Relaxed surfaces of Ho3PON4 (I4/mcm)

Miller indices refer to the conventional cell with roughly a = 6.3 Å, c = 10.5 Å. A slab's termination, or an adsorbate's site, needn't be the most stable one. Unless it was free, the lattice is the bulk crystal's, which may come from another functional.

A (101) slab (24 Ho, 32 N, 8 O and 8 P atoms), relaxed in r2SCAN:
72
Lattice="6.8967 0 0 -1.1421 11.2087 0 0 0 26.1523" pbc="T T F"
N 5.3 6.186 8.003
O -1.075 10.969 7.984
N 2.789 0.55 8.135
Ho 0.627 1.717 8.509
N 0.947 7.432 8.624
Ho 3.447 7.489 8.562
N 5.11 2.021 8.812
P -0.667 7.13 8.946
P 3.504 1.665 9.03
Ho 0.556 9.899 8.968
N 2.604 3.114 9.099
Ho 4.817 4.341 9.258
N 5.334 8.526 9.258
Ho 4.164 10.688 9.279
Ho 1.373 4.991 9.503
O 2.7 9.165 9.986
O -0.104 3.618 10.197
N 3.365 6.187 10.319
N -0.51 6.39 10.43
N 0.666 0.865 10.576
N 3.579 1.018 10.569
Ho 1.437 7.599 11.228
Ho 5.542 1.938 11.3
N 0.224 9.519 11.406
N 4.237 3.868 11.525
Ho 2.133 2.419 11.736
P 3.413 5.275 11.721
Ho 5.035 8.079 11.654
P -0.571 10.92 11.733
N 4.706 10.642 11.813
N 1.801 5.047 11.896
Ho 2.457 10.619 12.101
Ho -0.444 5.012 12.151
N 4.21 5.931 12.978
O -0.036 7.137 12.986
N 2.685 8.351 13.029
N 1.335 0.208 13.124
O 4.055 1.421 13.166
N -0.191 2.628 13.174
Ho 4.464 3.546 14.001
Ho 0.42 9.148 14.052
N 2.219 3.512 14.257
N 5.068 9.125 14.339
P 0.607 3.284 14.431
Ho 1.886 6.14 14.416
P 3.448 8.848 14.419
Ho 5.881 0.48 14.498
N -0.217 4.691 14.628
N 2.653 10.249 14.746
Ho 2.583 0.96 14.924
Ho 5.374 6.621 14.852
N 0.44 7.541 15.583
N 3.354 7.693 15.576
N 4.53 2.169 15.723
N 0.654 2.372 15.833
O 4.124 4.941 15.955
O 0.177 10.603 16.166
Ho 2.646 3.568 16.649
N 5.582 0.033 16.894
Ho 6.099 4.218 16.894
Ho 5.61 9.079 16.874
N 1.416 5.445 17.053
P 0.515 6.894 17.122
P 4.687 1.429 17.207
Ho 2.321 9.869 17.184
N 5.806 6.537 17.341
N 3.072 1.127 17.528
Ho 0.572 1.07 17.59
Ho 3.392 6.842 17.644
N 1.23 8.009 18.018
N 5.616 2.373 18.149
O 3.953 8.799 18.169

A (101) slab (24 Ho, 32 N, 8 O and 8 P atoms), relaxed in r2SCAN:
72
Lattice="6.8967 0 0 -1.1421 11.2087 0 0 0 26.2446" pbc="T T F"
O 3.02 1.871 7.919
N 5.001 11.013 7.888
N -0.311 5.231 8.089
Ho 1.281 0.613 8.41
Ho 4.494 6 8.689
N 3.031 7.886 8.7
Ho 4.911 1.314 8.859
N 0.132 2.498 8.864
N 0.723 9.396 8.911
P 6.38 3.973 9.103
P 2.254 9.187 9.158
Ho 5.227 9.453 9.187
Ho 2.501 3.377 9.423
N 4.733 3.868 9.367
Ho 0.871 6.594 9.368
O 2.729 5.626 10.155
N 3.05 9.946 10.317
N 2.551 1.152 10.503
N 0.224 4.389 10.533
N 5.514 6.811 10.453
O -1.001 11.095 10.551
Ho 0.43 2.08 11.349
Ho 3.375 7.672 11.362
N 5.067 1.918 11.504
N 0.998 7.689 11.498
P 3.446 1.754 11.734
Ho 0.812 10.326 11.719
Ho 5 4.469 11.81
P -0.602 7.43 11.791
N 2.718 3.21 11.938
N 5.416 8.754 12.097
Ho 1.482 5.025 12.231
Ho 4.307 10.722 12.154
N 3.436 0.755 13.042
N -0.545 6.406 13.093
O 2.89 9.149 13.093
N 0.583 0.723 13.202
O -0.012 3.537 13.151
N 3.422 6.28 13.151
Ho 1.395 7.661 14.013
Ho 5.467 1.964 14.09
N 4.358 3.932 14.148
N 0.159 9.476 14.306
Ho 4.774 8.217 14.435
Ho 2.065 2.36 14.525
P 3.48 5.256 14.454
P -0.569 10.931 14.51
N 1.88 4.997 14.747
N 4.707 10.768 14.74
Ho -0.498 5.014 14.883
Ho 2.448 10.606 14.896
N 1.469 0.325 15.741
O 3.879 1.591 15.693
N 2.653 8.297 15.711
N 4.26 5.875 15.792
N -0.172 2.74 15.927
O 0.148 7.06 16.089
Ho 0.376 9.309 16.822
Ho 2.006 6.092 16.876
N 5.041 8.818 16.877
Ho 4.547 3.233 17.057
P 0.623 3.499 17.086
P 3.394 8.713 17.141
N 2.154 3.29 17.333
Ho 6.005 0.163 17.386
N 2.745 10.188 17.38
N -0.153 4.8 17.545
Ho 5.28 6.686 17.555
Ho 2.739 0.864 17.835
N 3.188 7.455 18.156
O -0.143 10.815 18.326
N 4.773 1.673 18.357

A (112) slab (24 Ho, 32 N, 8 O and 8 P atoms), relaxed in r2SCAN:
72
Lattice="6.8967 0 0 0 8.9093 0 0 0 28.9429" pbc="T T F"
N 5.975 2.988 7.772
O 4.22 0.106 7.969
P 0.507 2.357 7.956
Ho 3.919 2.148 8.197
N 1.76 3.32 8.227
N 0.853 0.861 8.363
Ho 5.957 8.396 9.235
N 0.733 6.645 9.278
Ho 2.496 8.287 9.253
Ho 2.515 5.147 9.421
N 4.546 6.467 9.436
Ho 6.114 4.677 9.537
N 3.874 3.516 10.266
N 3.663 1.019 10.436
Ho 1.589 2.209 10.573
N 6.2 2.229 10.749
P 4.596 2.246 11.036
O 1.098 4.426 11.004
P 4.554 6.61 11.088
O 1.261 8.895 11.147
N 2.974 6.618 11.444
Ho 0.757 6.689 11.595
N 5.384 7.924 11.641
N 5.398 5.401 11.818
Ho 3.102 0.016 12.68
Ho 6.572 0.651 12.698
N 4.577 2.247 12.691
N 1.739 2.266 12.821
Ho 6.615 3.762 12.803
Ho 3.202 4.462 12.891
N 0.925 5.401 13.815
N 0.897 7.935 13.794
Ho 5.602 6.662 13.973
N 3.336 6.655 14.218
P 1.712 2.223 14.463
O 5.124 4.437 14.488
P 1.715 6.678 14.48
O 5.199 8.891 14.455
N 0.09 2.2 14.725
Ho 4.721 2.208 14.97
N 2.501 0.947 15.128
N 2.529 3.481 15.149
Ho 0.224 0.007 16.052
N 1.687 6.721 16.122
Ho 3.708 8.216 16.14
Ho 3.751 5.105 16.245
Ho 0.324 4.471 16.263
N 5.746 6.701 16.252
N 4.925 0.946 17.125
Ho 2.669 2.235 17.348
N 4.939 3.47 17.302
N 0.452 2.163 17.499
O 2.166 4.44 17.796
P 5.769 2.156 17.855
P 5.727 6.7 17.906
O 2.329 8.881 17.939
N 4.123 6.684 18.194
Ho 1.838 6.663 18.37
N 6.66 5.474 18.507
N 6.449 7.97 18.677
Ho 4.209 0.222 19.406
Ho 0.911 0.693 19.522
N 5.777 2.012 19.507
N 2.693 2.191 19.665
Ho 0.93 3.832 19.69
Ho 4.365 3.941 19.708
N 2.573 5.316 20.58
Ho 6.404 6.602 20.746
N 1.667 7.774 20.716
O 6.103 4.561 20.974
P 2.919 6.811 20.987
N 4.348 7.443 21.17

A (111) slab (30 Ho, 40 N, 10 O and 10 P atoms), relaxed in r2SCAN with the first 32 atoms held:
90
Lattice="8.9093 0 0 -4.4547 11.4335 0 0 0 25.5966" pbc="T T F"
N -2.227 7.863 11.015
N 2.227 2.028 11.295
N -0.962 5.441 11.365
N 5.417 5.441 11.365
Ho 2.227 9.437 11.364
Ho 0 0.689 11.773
Ho 4.455 0.689 11.773
P -2.227 6.406 11.773
P 2.227 6.406 11.773
Ho 6.682 3.375 12.181
N 0.962 7.37 12.181
N 3.493 7.37 12.181
N -2.227 10.783 12.251
N 2.227 4.948 12.53
O 0 3.113 12.798
O 4.455 3.113 12.798
Ho -0.67 8.83 12.798
Ho 5.125 8.83 12.798
N 6.682 1.279 13.067
N -2.227 6.877 13.346
Ho 2.227 2.852 13.416
N 0.962 10.29 13.416
N 3.493 10.29 13.416
Ho 0 5.538 13.824
Ho 4.455 5.538 13.824
P -2.227 11.255 13.824
P 2.227 11.255 13.824
N 0.962 0.786 14.232
N 3.493 0.786 14.232
Ho 2.227 8.224 14.232
N 6.682 4.198 14.302
N -2.227 9.797 14.581
P -2.303 8.1 8.064
N 6.404 1.036 8.17
Ho 4.428 2.237 8.214
Ho 2.184 4.935 8.213
N 5.363 9.053 8.228
N 6.325 6.59 8.288
N -0.877 8.744 8.264
O 4.416 4.437 8.471
O 0.077 5.173 8.755
Ho 0.668 10.35 8.785
Ho 3.789 10.58 8.754
N 2.205 2.891 8.898
Ho 6.699 4.679 9.221
N 2.262 8.783 9.166
N 3.462 0.539 9.359
N 0.887 0.47 9.612
P 2.132 1.46 9.741
P 6.679 1.524 9.729
Ho 0.076 7.198 9.824
Ho 4.346 7.473 9.818
Ho -2.228 10.038 10.088
N 5.379 2.47 10.224
N 7.862 2.545 10.195
N 2.344 5.932 10.166
N 6.755 0.093 10.516
Ho 0.602 3.884 10.717
Ho 3.786 3.989 10.819
O 4.445 9.621 10.762
O 0.012 9.773 10.794
Ho 5.123 2.238 14.778
O 4.443 7.888 14.803
O 0.01 8.039 14.835
Ho -0.602 2.343 14.879
N 2.154 6.134 15.08
N 6.566 0.294 15.431
N 1.047 3.681 15.402
N 3.531 3.757 15.372
Ho -2.227 7.622 15.509
Ho 0.108 10.188 15.779
Ho 4.379 10.462 15.772
P 2.231 4.703 15.867
P 6.777 4.767 15.856
N -0.887 5.757 15.984
N 5.447 5.688 16.237
Ho 2.21 1.548 16.376
N 2.193 8.877 16.43
N 6.704 3.335 16.698
O -0.077 1.054 16.842
Ho 0.666 7.08 16.843
Ho 3.787 7.311 16.811
O 4.493 1.79 17.126
N 5.332 8.916 17.333
N -1.87 11.07 17.309
Ho 6.726 1.292 17.383
Ho 4.481 3.99 17.383
N 2.505 5.19 17.427
N -0.909 8.608 17.369
P -2.152 9.561 17.532

A (101) slab (36 Ho, 48 N, 12 O and 12 P atoms), relaxed in r2SCAN with the first 46 atoms held:
108
Lattice="6.8967 0 0 -1.1421 11.2087 0 0 0 31.5585" pbc="T T F"
Ho -0.433 5.001 12.131
Ho 2.444 10.605 12.131
N 1.371 0.302 13.03
N 4.248 5.906 13.03
O 4.019 1.477 13.076
N -0.229 2.652 13.122
O 0 7.082 13.076
N 2.649 8.257 13.122
Ho 4.452 3.558 14.021
Ho 0.433 9.163 14.021
N 2.188 3.423 14.198
N 5.065 9.028 14.198
Ho 6.029 0.445 14.428
P 0.571 3.248 14.428
Ho 2.01 6.05 14.428
P 3.448 8.852 14.428
N -0.229 4.664 14.658
N 2.649 10.268 14.658
Ho 2.581 0.978 14.835
Ho 5.458 6.583 14.835
N 0.553 2.251 15.733
N 3.431 7.855 15.733
N 4.608 2.181 15.825
O 4.019 5.018 15.779
N 0.589 7.785 15.825
O 0 10.622 15.779
Ho 2.581 3.453 16.724
Ho 5.458 9.058 16.724
N 1.371 5.372 16.901
N 4.248 10.977 16.901
P 4.59 1.184 17.131
Ho 6.029 3.986 17.131
P 0.571 6.788 17.131
Ho 2.01 9.591 17.131
N 2.974 1.008 17.361
N 5.851 6.613 17.361
Ho 0.709 0.874 17.538
Ho 3.586 6.478 17.538
N 5.39 1.779 18.436
N 1.371 7.384 18.436
O 1.142 2.954 18.482
N 3.791 4.13 18.528
O 4.019 8.559 18.482
N -0.229 9.734 18.528
Ho 1.575 5.035 19.427
Ho 4.452 10.64 19.427
O -1.084 10.973 7.937
N 5.32 6.225 8.043
N 2.747 0.6 8.086
Ho 0.617 1.729 8.442
Ho 3.461 7.532 8.605
N 0.968 7.461 8.665
N 5.093 2.039 8.791
P 3.49 1.674 9.008
P -0.65 7.173 8.985
Ho 0.562 9.968 8.996
N 2.597 3.134 9.097
Ho 4.809 4.354 9.249
N 5.353 8.571 9.292
Ho 4.217 10.708 9.317
Ho 1.384 5.007 9.506
O 2.727 9.186 10.061
O -0.11 3.645 10.173
N 3.386 6.224 10.355
N 0.615 0.79 10.475
N 3.561 0.993 10.535
N -0.5 6.441 10.476
Ho 5.52 1.949 11.281
Ho 1.446 7.592 11.259
N 4.243 3.892 11.514
N 0.208 9.503 11.464
Ho 2.145 2.411 11.739
P 3.433 5.291 11.737
Ho 5.036 8.09 11.712
P -0.576 10.93 11.711
N 1.82 5.082 11.924
N 4.705 10.694 11.886
N 6.218 4.954 19.635
N 2.192 10.551 19.673
Ho 3.003 1.946 19.847
P 4.606 4.745 19.821
Ho 5.894 7.625 19.819
P 0.576 10.315 19.848
N 3.795 6.145 20.045
N 0.934 0.533 20.095
Ho 6.593 2.444 20.299
Ho 2.519 8.087 20.278
N 4.478 9.043 21.023
N 1.642 3.595 21.083
N 0.527 9.246 21.084
N 4.652 3.812 21.204
O 1.252 6.391 21.386
O 5.312 0.85 21.497
Ho -0.242 5.029 22.053
Ho 2.68 10.537 22.241
N 2.686 1.465 22.267
Ho 3.23 5.682 22.309
N 5.442 6.902 22.461
Ho 0.581 0.068 22.563
P 1.792 2.864 22.574
P 4.548 8.362 22.551
N 2.946 7.997 22.768
N 0.174 2.575 22.894
Ho 4.578 2.504 22.953
Ho 0.525 8.307 23.117
N 2.718 3.811 23.515
N 5.292 9.436 23.472
O 1.084 10.271 23.621

A (101) slab (24 Ho, 32 N, 8 O and 8 P atoms), relaxed in r2SCAN+rVV10 with the first 30 atoms held:
72
Lattice="6.8788 0 0 -1.1494 11.1723 0 0 0 26.119" pbc="T T F"
Ho 4.448 3.545 11.304
Ho 0.434 9.131 11.304
N 2.19 3.41 11.481
N 5.055 8.996 11.481
Ho 6.021 0.44 11.712
P 0.575 3.233 11.712
Ho 2.007 6.026 11.712
P 3.439 8.819 11.712
N -0.224 4.648 11.943
N 2.64 10.234 11.943
Ho 2.582 0.974 12.12
Ho 5.446 6.561 12.12
N 0.558 2.237 13.016
N 3.422 7.823 13.016
N 4.606 2.171 13.103
O 4.014 4.997 13.06
N 0.592 7.757 13.103
O 0 10.583 13.06
Ho 2.582 3.433 13.999
Ho 5.446 9.019 13.999
N 1.374 5.346 14.176
N 4.239 10.932 14.176
P 4.589 1.174 14.407
Ho 6.021 3.967 14.407
P 0.575 6.761 14.407
Ho 2.007 9.554 14.407
N 2.974 0.998 14.638
N 5.838 6.584 14.638
Ho 0.715 0.862 14.815
Ho 3.58 6.449 14.815
O 3.079 9.19 7.934
N 0.878 1.136 8.04
N 3.933 6.546 8.049
Ho 1.806 7.596 8.426
Ho 5.642 1.905 8.599
N 4.26 3.826 8.737
N 0.102 9.502 8.757
P 3.542 5.312 8.982
Ho 4.847 8.426 9.028
P -0.505 11.02 9.022
N 1.831 5.143 9.07
Ho 2.109 2.634 9.242
Ho 2.417 10.555 9.408
N 4.72 10.967 9.356
Ho -0.437 5.106 9.459
O 3.919 1.514 10.165
O -0.08 7.051 10.223
N -0.203 2.729 10.344
N 2.58 8.212 10.447
N 1.387 0.234 10.455
N 4.121 5.676 10.51
N -0.107 9.904 15.609
N 3.776 4.173 15.664
N 1.434 7.368 15.672
N 5.366 1.678 15.775
O 4.094 8.529 15.896
O 1.245 2.893 15.954
Ho 1.597 5.025 16.711
Ho 4.451 10.473 16.66
N 6.173 4.613 16.763
Ho 3.055 1.773 16.877
N 2.183 10.437 17.049
P 4.519 4.56 17.097
Ho 6.046 7.154 17.092
P 0.472 10.268 17.137
N 0.904 0.581 17.382
N 3.913 6.078 17.362
Ho 6.4 2.502 17.52
Ho 2.208 7.983 17.693
N 4.286 3.271 18.079
N 0.081 9.034 18.07
O 0.935 6.389 18.185

A (101) slab (24 Ho, 32 N, 8 O and 8 P atoms), relaxed in r2SCAN+rVV10:
72
Lattice="6.8788 0 0 -1.1494 11.1723 0 0 0 26.2056" pbc="T T F"
O 3.007 1.857 7.912
N 4.965 10.957 7.887
N -0.315 5.209 8.073
Ho 1.268 0.597 8.403
Ho 4.475 5.975 8.674
N 3.019 7.858 8.704
Ho 4.886 1.29 8.87
N 0.126 2.479 8.858
N 0.707 9.354 8.912
P 6.358 3.953 9.091
P 2.241 9.162 9.151
Ho 5.204 9.405 9.198
Ho 2.484 3.36 9.41
N 4.712 3.85 9.361
Ho 0.866 6.572 9.356
O 2.723 5.605 10.155
N 3.03 9.922 10.313
N 5.496 6.787 10.434
N 2.546 1.148 10.485
N 0.222 4.377 10.517
O -1.01 11.064 10.536
Ho 0.43 2.075 11.332
Ho 3.363 7.646 11.345
N 5.055 1.915 11.495
N 0.998 7.655 11.486
P 3.435 1.747 11.721
Ho 0.797 10.282 11.714
Ho 4.979 4.456 11.793
P -0.603 7.404 11.772
N 2.702 3.197 11.934
N 5.407 8.736 12.068
Ho 4.288 10.69 12.143
Ho 1.474 5.016 12.212
N 3.427 0.745 13.026
O -0.018 3.529 13.13
N 3.419 6.257 13.13
N -0.554 6.384 13.075
O 2.883 9.112 13.076
N 0.587 0.724 13.179
Ho 1.391 7.625 13.994
Ho 5.456 1.951 14.063
N 4.336 3.906 14.138
N 0.163 9.444 14.272
P 3.468 5.238 14.433
Ho 4.764 8.185 14.413
Ho 2.068 2.36 14.492
P -0.57 10.895 14.485
N 1.867 4.986 14.72
N 4.689 10.727 14.711
Ho -0.498 4.995 14.861
Ho 2.434 10.566 14.873
N 1.468 0.322 15.72
O 3.875 1.577 15.669
N 2.642 8.265 15.689
N 4.247 5.854 15.772
N -0.166 2.72 15.892
O 0.142 7.037 16.05
N 5.031 8.792 16.845
Ho 0.381 9.281 16.796
Ho 1.999 6.069 16.85
Ho 4.54 3.237 17.008
P 0.623 3.479 17.055
P 3.386 8.688 17.115
Ho 6.007 0.179 17.335
N 2.158 3.288 17.294
N 2.739 10.163 17.347
N -0.154 4.784 17.502
Ho 5.269 6.666 17.532
Ho 2.746 0.872 17.803
N 3.18 7.433 18.132
N 4.779 1.685 18.319
O -0.143 10.785 18.294

A (112) slab (24 Ho, 32 N, 8 O and 8 P atoms), relaxed in r2SCAN+rVV10:
72
Lattice="6.8788 0 0 0 8.8783 0 0 0 28.9042" pbc="T T F"
N 5.956 1.463 7.765
P 0.508 2.086 7.949
O 4.222 4.331 7.963
N 1.751 1.114 8.224
Ho 3.905 2.296 8.188
N 0.869 3.578 8.357
Ho 5.951 4.923 9.249
Ho 2.504 5.066 9.248
N 0.733 6.697 9.276
N 4.541 6.862 9.429
Ho 2.518 8.183 9.416
Ho 6.114 8.65 9.525
N 3.867 0.935 10.261
N 3.67 3.434 10.424
Ho 1.599 2.241 10.56
N 6.197 2.224 10.729
O 1.111 0.029 11.003
P 4.595 2.204 11.024
O 1.262 4.453 11.13
P 4.55 6.727 11.079
N 2.972 6.72 11.436
N 5.379 5.418 11.644
Ho 0.76 6.65 11.586
N 5.395 7.939 11.802
N 4.58 2.198 12.677
Ho 6.571 3.785 12.69
Ho 3.112 4.429 12.677
Ho 6.609 0.694 12.786
N 1.749 2.185 12.802
Ho 3.202 8.874 12.863
N 0.91 5.404 13.778
N 0.934 7.937 13.797
Ho 5.604 6.677 13.951
N 3.345 6.685 14.196
P 1.723 2.224 14.443
O 5.194 4.455 14.434
O 5.133 0.016 14.471
P 1.725 6.664 14.461
N 0.103 2.246 14.708
Ho 4.723 2.238 14.953
N 2.538 0.965 15.127
N 2.514 3.498 15.107
Ho 0.246 4.435 16.041
Ho 3.718 5.133 16.118
N 1.699 6.624 16.102
N 5.747 6.637 16.227
Ho 3.756 8.224 16.214
Ho 0.336 8.868 16.227
N 4.932 3.5 17.102
N 4.947 0.978 17.261
Ho 2.688 2.211 17.318
N 0.476 2.281 17.468
O 2.187 0.014 17.774
P 5.776 2.288 17.825
O 2.337 4.468 17.902
P 5.731 6.643 17.88
N 4.129 6.664 18.175
Ho 1.849 6.68 18.344
N 6.657 7.873 18.481
N 6.46 5.374 18.643
Ho 4.213 4.211 19.379
N 5.786 2.423 19.476
Ho 0.93 3.744 19.488
N 2.715 2.258 19.628
Ho 4.376 0.484 19.656
Ho 0.945 0.626 19.656
N 2.579 8.017 20.547
N 1.697 5.554 20.68
Ho 6.422 6.735 20.716
O 6.105 8.771 20.941
P 2.94 6.526 20.955
N 4.371 5.902 21.139

A (111) slab (30 Ho, 40 N, 10 O and 10 P atoms), relaxed in r2SCAN+rVV10 with the first 32 atoms held:
90
Lattice="8.8783 0 0 -4.4391 11.4085 0 0 0 25.5632" pbc="T T F"
N 6.659 1.285 11.001
N -2.22 6.869 11.287
Ho 2.22 2.852 11.357
N 0.955 10.274 11.352
N 3.484 10.274 11.352
Ho 0 5.534 11.759
Ho 4.439 5.534 11.759
P -2.22 11.238 11.759
P 2.22 11.238 11.759
N 0.955 0.793 12.166
N 3.484 0.793 12.166
N 6.659 4.198 12.232
Ho 2.22 8.216 12.162
N -2.22 9.782 12.517
Ho -0.673 2.25 12.782
Ho 5.112 2.25 12.782
O 0 7.954 12.782
O 4.439 7.954 12.782
N 2.22 6.126 13.046
N 6.659 0.301 13.331
N 0.955 3.706 13.397
N 3.484 3.706 13.397
Ho -2.22 7.692 13.401
P 2.22 4.67 13.804
P 6.659 4.67 13.804
Ho 0 10.374 13.804
Ho 4.439 10.374 13.804
Ho 2.22 1.648 14.207
N -0.955 5.634 14.211
N 5.394 5.634 14.211
N 2.22 9.039 14.277
N 6.659 3.214 14.562
P 6.584 1.519 8.053
N 5.34 2.47 8.217
N 1.948 5.88 8.159
Ho -0.027 7.084 8.203
Ho -2.265 9.781 8.2
N 6.303 0.012 8.285
N 8.007 2.167 8.251
O -0.039 9.281 8.465
Ho 3.773 3.991 8.745
O 4.513 10.007 8.747
Ho 0.667 3.77 8.778
N -2.243 7.736 8.892
N 2.248 2.184 9.164
Ho 2.244 9.511 9.218
N -0.985 5.384 9.351
N 5.319 5.314 9.598
P -2.317 6.304 9.731
P 2.22 6.367 9.719
Ho 0.081 0.631 9.814
Ho 4.333 0.886 9.809
Ho 6.658 3.453 10.073
N 0.923 7.316 10.211
N 3.404 7.382 10.188
N -2.106 10.761 10.156
N 2.282 4.934 10.506
O 4.429 3.041 10.749
Ho 5.048 8.727 10.709
O 0.009 3.183 10.781
Ho -0.67 8.825 10.805
O 4.43 1.317 14.782
O 0.011 1.458 14.814
Ho 0.67 7.083 14.759
Ho 3.831 7.181 14.855
N -2.282 10.973 15.058
N 2.106 5.147 15.407
N 5.474 8.526 15.375
N -0.923 8.591 15.353
Ho 6.66 1.046 15.49
Ho 4.358 3.868 15.749
Ho 0.106 3.613 15.754
P -2.22 9.541 15.844
P 2.317 9.604 15.832
N 3.56 10.594 15.965
N 0.985 10.524 16.212
Ho -2.244 6.397 16.345
N 2.191 2.316 16.399
N 2.243 8.172 16.671
Ho 0.666 0.509 16.819
Ho 3.772 0.729 16.785
O 4.365 5.901 16.816
O 0.039 6.626 17.098
N 7.977 2.029 17.346
N 5.31 2.332 17.313
N 7.015 4.488 17.278
Ho 2.265 6.127 17.363
Ho 0.027 8.824 17.361
N -1.948 10.028 17.404
P 6.734 2.98 17.51

A (101) slab (36 Ho, 48 N, 12 O and 12 P atoms), relaxed in r2SCAN+rVV10 with the first 46 atoms held:
108
Lattice="6.8788 0 0 -1.1494 11.1723 0 0 0 31.5086" pbc="T T F"
Ho 2.582 0.974 12.12
Ho 5.446 6.561 12.12
N 0.558 2.237 13.016
N 3.422 7.823 13.016
N 4.606 2.171 13.103
O 4.014 4.997 13.06
N 0.592 7.757 13.103
O 0 10.583 13.06
Ho 2.582 3.433 13.999
Ho 5.446 9.019 13.999
N 1.374 5.346 14.176
N 4.239 10.932 14.176
P 4.589 1.174 14.407
Ho 6.021 3.967 14.407
P 0.575 6.761 14.407
Ho 2.007 9.554 14.407
N 2.974 0.998 14.638
N 5.838 6.584 14.638
Ho 0.715 0.862 14.815
Ho 3.58 6.449 14.815
N 5.388 1.769 15.711
N 1.374 7.356 15.711
O 1.149 2.938 15.754
N 3.79 4.107 15.798
O 4.014 8.524 15.754
N -0.224 9.693 15.798
Ho 1.583 5.014 16.693
Ho 4.448 10.6 16.693
N 6.204 4.879 16.87
N 2.19 10.465 16.87
Ho 3.156 1.909 17.102
P 4.589 4.702 17.102
Ho 6.021 7.495 17.102
P 0.575 10.288 17.102
N 0.925 0.531 17.333
N 3.79 6.117 17.333
Ho 6.596 2.444 17.51
Ho 2.582 8.03 17.51
O 5.163 0.88 18.449
N 4.572 3.706 18.406
O 1.149 6.466 18.449
N 0.558 9.292 18.406
N 1.741 3.64 18.492
N 4.606 9.226 18.492
Ho -0.283 4.902 19.388
Ho 2.582 10.488 19.388
O 3.09 9.201 7.936
N 0.913 1.152 8.048
N 3.954 6.561 8.047
Ho 1.822 7.606 8.413
Ho 5.663 1.92 8.604
N 4.287 3.846 8.716
N 0.119 9.518 8.733
P 3.565 5.323 8.97
Ho 4.872 8.437 9.016
P -0.49 11.03 9.011
N 1.856 5.161 9.067
Ho 2.118 2.671 9.235
N 4.737 10.976 9.339
Ho -0.415 5.132 9.447
Ho 2.437 10.582 9.401
O 3.889 1.543 10.108
O -0.146 7.102 10.144
N -0.174 2.757 10.337
N 1.377 0.202 10.471
N 4.143 5.662 10.508
N 2.566 8.18 10.456
Ho 0.439 9.102 11.238
Ho 4.492 3.53 11.275
N 2.201 3.422 11.504
N 5.03 9.007 11.464
Ho 6.141 0.333 11.729
P 0.59 3.263 11.72
Ho 2.14 5.986 11.719
P 3.417 8.816 11.71
N -0.183 4.695 11.909
N 2.664 10.257 11.899
N 2.482 1.181 19.599
N 5.364 6.792 19.61
P 1.709 2.614 19.789
Ho 3.037 5.544 19.78
P 4.611 8.233 19.799
Ho -0.99 11.063 19.79
N 0.097 2.454 20.005
N 2.998 8.042 20.045
Ho 4.686 2.346 20.233
Ho 0.711 7.947 20.27
N 5.034 0.214 21.001
N 0.922 5.674 21.038
N 5.462 8.869 21.053
N 2.473 3.12 21.171
O 5.288 4.334 21.401
O 1.296 9.946 21.365
Ho 2.714 0.745 22.062
Ho 5.591 6.467 22.108
N 3.291 6.072 22.169
Ho 0.181 3.205 22.274
N 0.442 0.715 22.442
P 5.613 0.553 22.539
P 1.64 6.019 22.497
Ho 3.156 8.611 22.493
N 4.89 2.031 22.793
N 1.03 7.531 22.775
Ho 3.514 3.957 22.905
Ho -0.673 9.442 23.096
N 1.386 4.725 23.46
N 4.074 10.488 23.461
O 4.938 7.847 23.573
